Relaxed structures from a DFT study of the gas-phase silylation MoCl4 + SiH2Cl2 → Mo(SiHCl2)Cl3 + HCl

They can include metastable forms and fragments. Learned potentials proposed many of the starting structures.

A free molecule (5 Cl, 1 H, 1 Mo and 1 Si atoms, triplet), relaxed in ωB97X-D3(BJ):
8
pbc="F F F"
Mo 0.902 1.033 -0.226
Cl 2.484 -0.342 -0.953
Cl -0.37 2.131 -1.677
Cl 0.941 1.765 1.87
Cl 0.003 -2.01 1.577
Si -0.765 -0.697 0.21
H -2.05 -0.191 0.737
Cl -1.145 -1.689 -1.538

A free molecule (5 Cl, 1 H, 1 Mo and 1 Si atoms, singlet), relaxed in ωB97X-D3(BJ):
8
pbc="F F F"
Mo 0.331 -0.219 1.326
Cl -0.085 1.879 1.915
Cl -1.174 -1.809 1.683
Cl 2.412 -0.88 0.943
Cl 0.996 1.482 -1.829
Si -0.226 0.049 -1.029
H -0.083 -1.176 -1.843
Cl -2.17 0.673 -1.166
